Relaxed structures from a DFT study of CF4 adsorbed on Ir(211)

They can include metastable forms and reference structures, such as a clean host or a free molecule. Learned potentials proposed many of the starting structures, and made any amorphous part.

A slab (CF4Ir72), relaxed in rev-vdW-DF2 with the first 36 atoms held:
77
Lattice="10.5678 0 0 -2.1136 10.3543 0 0 0 25" pbc="T T F"
Ir 9.511 0.863 6
Ir 7.397 2.589 6
Ir 5.284 4.314 6
Ir 3.17 6.04 6
Ir 1.057 7.766 6
Ir -1.057 9.492 6
Ir 3.523 0 6.788
Ir 1.409 1.726 6.788
Ir -0.705 3.451 6.788
Ir 7.75 5.177 6.788
Ir 5.636 6.903 6.788
Ir 3.523 8.629 6.788
Ir 5.988 0.863 7.575
Ir 3.875 2.589 7.575
Ir 1.761 4.314 7.575
Ir -0.352 6.04 7.575
Ir 8.102 7.766 7.575
Ir 5.988 9.492 7.575
Ir 0 0 8.363
Ir 8.454 1.726 8.363
Ir 6.341 3.451 8.363
Ir 4.227 5.177 8.363
Ir 2.114 6.903 8.363
Ir 0 8.629 8.363
Ir 2.466 0.863 9.151
Ir 0.352 2.589 9.151
Ir 8.806 4.314 9.151
Ir 6.693 6.04 9.151
Ir 4.579 7.766 9.151
Ir 2.466 9.492 9.151
Ir 7.045 0 9.938
Ir 4.932 1.726 9.938
Ir 2.818 3.451 9.938
Ir 0.705 5.177 9.938
Ir -1.409 6.903 9.938
Ir 7.045 8.629 9.938
Ir 9.496 0.844 10.719
Ir 7.382 2.571 10.719
Ir 5.269 4.296 10.719
Ir 3.155 6.022 10.719
Ir 1.042 7.747 10.719
Ir -1.072 9.473 10.719
Ir 1.387 1.698 11.454
Ir 9.841 3.424 11.454
Ir 7.727 5.15 11.454
Ir 5.614 6.876 11.454
Ir 3.5 8.601 11.455
Ir 1.387 10.327 11.454
Ir 5.993 0.868 12.254
Ir 3.879 2.594 12.255
Ir 1.766 4.32 12.254
Ir -0.348 6.045 12.254
Ir 8.106 7.771 12.254
Ir 5.993 9.497 12.254
Ir 8.452 1.723 13.146
Ir 6.339 3.449 13.149
Ir 4.226 5.175 13.149
Ir 2.112 6.901 13.149
Ir -0.002 8.627 13.149
Ir 8.452 10.352 13.149
Ir 2.454 0.848 13.777
Ir 0.341 2.574 13.776
Ir 8.794 4.3 13.776
Ir 6.681 6.025 13.777
Ir 4.568 7.751 13.777
Ir 2.454 9.477 13.777
Ir 4.87 1.651 14.499
Ir 2.757 3.376 14.499
Ir 0.643 5.101 14.499
Ir 9.097 6.828 14.499
Ir 6.984 8.554 14.499
Ir 4.87 10.279 14.499
F 9.626 1.481 17.027
F 7.963 2.896 17.022
C 9.067 2.51 17.669
F -0.635 3.527 17.72
F 8.746 2.137 18.911

A slab (CF4Ir72), relaxed in rev-vdW-DF2 with the first 36 atoms held:
77
Lattice="10.5678 0 0 -2.1136 10.3543 0 0 0 25" pbc="T T F"
Ir 9.511 0.863 6
Ir 7.397 2.589 6
Ir 5.284 4.314 6
Ir 3.17 6.04 6
Ir 1.057 7.766 6
Ir -1.057 9.492 6
Ir 3.523 0 6.788
Ir 1.409 1.726 6.788
Ir -0.705 3.451 6.788
Ir 7.75 5.177 6.788
Ir 5.636 6.903 6.788
Ir 3.523 8.629 6.788
Ir 5.988 0.863 7.575
Ir 3.875 2.589 7.575
Ir 1.761 4.314 7.575
Ir -0.352 6.04 7.575
Ir 8.102 7.766 7.575
Ir 5.988 9.492 7.575
Ir 0 0 8.363
Ir 8.454 1.726 8.363
Ir 6.341 3.451 8.363
Ir 4.227 5.177 8.363
Ir 2.114 6.903 8.363
Ir 0 8.629 8.363
Ir 2.466 0.863 9.151
Ir 0.352 2.589 9.151
Ir 8.806 4.314 9.151
Ir 6.693 6.04 9.151
Ir 4.579 7.766 9.151
Ir 2.466 9.492 9.151
Ir 7.045 0 9.938
Ir 4.932 1.726 9.938
Ir 2.818 3.451 9.938
Ir 0.705 5.177 9.938
Ir -1.409 6.903 9.938
Ir 7.045 8.629 9.938
Ir 9.496 0.845 10.719
Ir 7.382 2.57 10.719
Ir 5.269 4.296 10.719
Ir 3.155 6.022 10.719
Ir 1.042 7.747 10.719
Ir -1.071 9.473 10.719
Ir 1.387 1.698 11.454
Ir 9.841 3.424 11.454
Ir 7.728 5.15 11.454
Ir 5.614 6.875 11.455
Ir 3.501 8.601 11.454
Ir 1.387 10.327 11.454
Ir 5.993 0.868 12.254
Ir 3.879 2.594 12.254
Ir 1.766 4.32 12.254
Ir -0.348 6.045 12.254
Ir 8.106 7.771 12.254
Ir 5.993 9.496 12.254
Ir 8.453 1.724 13.149
Ir 6.34 3.45 13.149
Ir 4.226 5.176 13.149
Ir 2.112 6.901 13.149
Ir -0.002 8.627 13.149
Ir 8.453 10.352 13.147
Ir 2.455 0.849 13.776
Ir 0.341 2.575 13.776
Ir 8.795 4.3 13.777
Ir 6.682 6.025 13.777
Ir 4.567 7.752 13.777
Ir 2.454 9.477 13.777
Ir 4.87 1.651 14.499
Ir 2.757 3.376 14.499
Ir 0.643 5.102 14.499
Ir 9.098 6.827 14.499
Ir 6.985 8.555 14.498
Ir 4.87 10.28 14.499
F -0.198 1.355 17.096
F -0.674 10.265 17.06
F 7.884 9.624 17.619
C 0.316 0.272 17.683
F 0.584 0.544 18.962

A slab (CF4Ir72), relaxed in rev-vdW-DF2 with the first 36 atoms held:
77
Lattice="10.5678 0 0 -2.1136 10.3543 0 0 0 25" pbc="T T F"
Ir 9.511 0.863 6
Ir 7.397 2.589 6
Ir 5.284 4.314 6
Ir 3.17 6.04 6
Ir 1.057 7.766 6
Ir -1.057 9.492 6
Ir 3.523 0 6.788
Ir 1.409 1.726 6.788
Ir -0.705 3.451 6.788
Ir 7.75 5.177 6.788
Ir 5.636 6.903 6.788
Ir 3.523 8.629 6.788
Ir 5.988 0.863 7.575
Ir 3.875 2.589 7.575
Ir 1.761 4.314 7.575
Ir -0.352 6.04 7.575
Ir 8.102 7.766 7.575
Ir 5.988 9.492 7.575
Ir 0 0 8.363
Ir 8.454 1.726 8.363
Ir 6.341 3.451 8.363
Ir 4.227 5.177 8.363
Ir 2.114 6.903 8.363
Ir 0 8.629 8.363
Ir 2.466 0.863 9.151
Ir 0.352 2.589 9.151
Ir 8.806 4.314 9.151
Ir 6.693 6.04 9.151
Ir 4.579 7.766 9.151
Ir 2.466 9.492 9.151
Ir 7.045 0 9.938
Ir 4.932 1.726 9.938
Ir 2.818 3.451 9.938
Ir 0.705 5.177 9.938
Ir -1.409 6.903 9.938
Ir 7.045 8.629 9.938
Ir 9.496 0.844 10.719
Ir 7.382 2.571 10.719
Ir 5.269 4.296 10.719
Ir 3.155 6.022 10.72
Ir 1.042 7.747 10.719
Ir -1.072 9.473 10.719
Ir 1.387 1.698 11.454
Ir 9.841 3.424 11.454
Ir 7.727 5.15 11.454
Ir 5.614 6.876 11.454
Ir 3.5 8.601 11.455
Ir 1.387 10.327 11.454
Ir 5.993 0.868 12.254
Ir 3.879 2.594 12.255
Ir 1.766 4.32 12.255
Ir -0.348 6.045 12.254
Ir 8.106 7.771 12.255
Ir 5.993 9.497 12.254
Ir 8.452 1.724 13.146
Ir 6.339 3.449 13.148
Ir 4.226 5.175 13.149
Ir 2.112 6.901 13.149
Ir -0.002 8.627 13.149
Ir 8.452 10.353 13.149
Ir 2.454 0.849 13.777
Ir 0.341 2.574 13.776
Ir 8.794 4.301 13.775
Ir 6.681 6.025 13.777
Ir 4.568 7.751 13.777
Ir 2.454 9.477 13.777
Ir 4.87 1.651 14.5
Ir 2.757 3.376 14.5
Ir 0.643 5.102 14.499
Ir 9.097 6.828 14.499
Ir 6.984 8.554 14.499
Ir 4.87 10.279 14.499
F 9.438 1.595 17.035
F 7.808 3.047 17.005
C 8.894 2.638 17.668
F 9.782 3.636 17.727
F 8.548 2.276 18.905

A slab (CF4Ir72), relaxed in rev-vdW-DF2 with the first 36 atoms held:
77
Lattice="10.5678 0 0 -2.1136 10.3543 0 0 0 25" pbc="T T F"
Ir 9.511 0.863 6
Ir 7.397 2.589 6
Ir 5.284 4.314 6
Ir 3.17 6.04 6
Ir 1.057 7.766 6
Ir -1.057 9.492 6
Ir 3.523 0 6.788
Ir 1.409 1.726 6.788
Ir -0.705 3.451 6.788
Ir 7.75 5.177 6.788
Ir 5.636 6.903 6.788
Ir 3.523 8.629 6.788
Ir 5.988 0.863 7.575
Ir 3.875 2.589 7.575
Ir 1.761 4.314 7.575
Ir -0.352 6.04 7.575
Ir 8.102 7.766 7.575
Ir 5.988 9.492 7.575
Ir 0 0 8.363
Ir 8.454 1.726 8.363
Ir 6.341 3.451 8.363
Ir 4.227 5.177 8.363
Ir 2.114 6.903 8.363
Ir 0 8.629 8.363
Ir 2.466 0.863 9.151
Ir 0.352 2.589 9.151
Ir 8.806 4.314 9.151
Ir 6.693 6.04 9.151
Ir 4.579 7.766 9.151
Ir 2.466 9.492 9.151
Ir 7.045 0 9.938
Ir 4.932 1.726 9.938
Ir 2.818 3.451 9.938
Ir 0.705 5.177 9.938
Ir -1.409 6.903 9.938
Ir 7.045 8.629 9.938
Ir 9.496 0.844 10.719
Ir 7.382 2.571 10.719
Ir 5.269 4.296 10.719
Ir 3.155 6.022 10.72
Ir 1.042 7.747 10.72
Ir -1.072 9.473 10.719
Ir 1.387 1.698 11.454
Ir 9.841 3.424 11.454
Ir 7.727 5.15 11.454
Ir 5.614 6.876 11.454
Ir 3.5 8.601 11.455
Ir 1.387 10.327 11.455
Ir 5.993 0.868 12.255
Ir 3.879 2.594 12.254
Ir 1.766 4.32 12.254
Ir -0.348 6.045 12.255
Ir 8.106 7.771 12.254
Ir 5.992 9.497 12.255
Ir 8.453 1.724 13.148
Ir 6.339 3.449 13.149
Ir 4.226 5.175 13.149
Ir 2.112 6.901 13.149
Ir -0.002 8.627 13.149
Ir 8.452 10.352 13.15
Ir 2.454 0.848 13.777
Ir 0.341 2.574 13.776
Ir 8.795 4.3 13.776
Ir 6.681 6.025 13.777
Ir 4.568 7.751 13.777
Ir 2.454 9.477 13.777
Ir 4.87 1.651 14.499
Ir 2.756 3.376 14.499
Ir 0.643 5.102 14.499
Ir 9.097 6.828 14.499
Ir 6.984 8.552 14.499
Ir 4.871 10.28 14.499
F 7.891 3.117 17.052
F 9.812 2.085 17.172
F 7.963 1.002 17.59
C 8.59 2.181 17.7
F 8.686 2.509 18.99

A slab (CF4Ir72), relaxed in rev-vdW-DF2 with the first 36 atoms held:
77
Lattice="10.5678 0 0 -2.1136 10.3543 0 0 0 25" pbc="T T F"
Ir 9.511 0.863 6
Ir 7.397 2.589 6
Ir 5.284 4.314 6
Ir 3.17 6.04 6
Ir 1.057 7.766 6
Ir -1.057 9.492 6
Ir 3.523 0 6.788
Ir 1.409 1.726 6.788
Ir -0.705 3.451 6.788
Ir 7.75 5.177 6.788
Ir 5.636 6.903 6.788
Ir 3.523 8.629 6.788
Ir 5.988 0.863 7.575
Ir 3.875 2.589 7.575
Ir 1.761 4.314 7.575
Ir -0.352 6.04 7.575
Ir 8.102 7.766 7.575
Ir 5.988 9.492 7.575
Ir 0 0 8.363
Ir 8.454 1.726 8.363
Ir 6.341 3.451 8.363
Ir 4.227 5.177 8.363
Ir 2.114 6.903 8.363
Ir 0 8.629 8.363
Ir 2.466 0.863 9.151
Ir 0.352 2.589 9.151
Ir 8.806 4.314 9.151
Ir 6.693 6.04 9.151
Ir 4.579 7.766 9.151
Ir 2.466 9.492 9.151
Ir 7.045 0 9.938
Ir 4.932 1.726 9.938
Ir 2.818 3.451 9.938
Ir 0.705 5.177 9.938
Ir -1.409 6.903 9.938
Ir 7.045 8.629 9.938
Ir 9.496 0.844 10.719
Ir 7.382 2.571 10.719
Ir 5.269 4.296 10.719
Ir 3.155 6.022 10.719
Ir 1.042 7.747 10.719
Ir -1.072 9.473 10.719
Ir 1.387 1.698 11.454
Ir 9.841 3.424 11.454
Ir 7.727 5.15 11.454
Ir 5.614 6.876 11.454
Ir 3.5 8.601 11.455
Ir 1.387 10.327 11.454
Ir 5.993 0.868 12.254
Ir 3.879 2.594 12.254
Ir 1.766 4.32 12.254
Ir -0.348 6.045 12.254
Ir 8.106 7.771 12.254
Ir 5.992 9.497 12.254
Ir 8.453 1.724 13.147
Ir 6.339 3.449 13.15
Ir 4.226 5.175 13.149
Ir 2.112 6.901 13.149
Ir -0.002 8.627 13.149
Ir 8.452 10.353 13.149
Ir 2.454 0.849 13.777
Ir 0.341 2.574 13.776
Ir 8.795 4.3 13.776
Ir 6.681 6.025 13.777
Ir 4.568 7.751 13.777
Ir 2.454 9.477 13.777
Ir 4.869 1.651 14.499
Ir 2.756 3.376 14.499
Ir 0.643 5.102 14.499
Ir 9.098 6.828 14.499
Ir 6.984 8.553 14.499
Ir 4.872 10.279 14.498
F 9.688 1.621 17.068
F 8.341 3.337 17.153
F 7.582 1.333 17.565
C 8.634 2.151 17.692
F 8.916 2.309 18.988
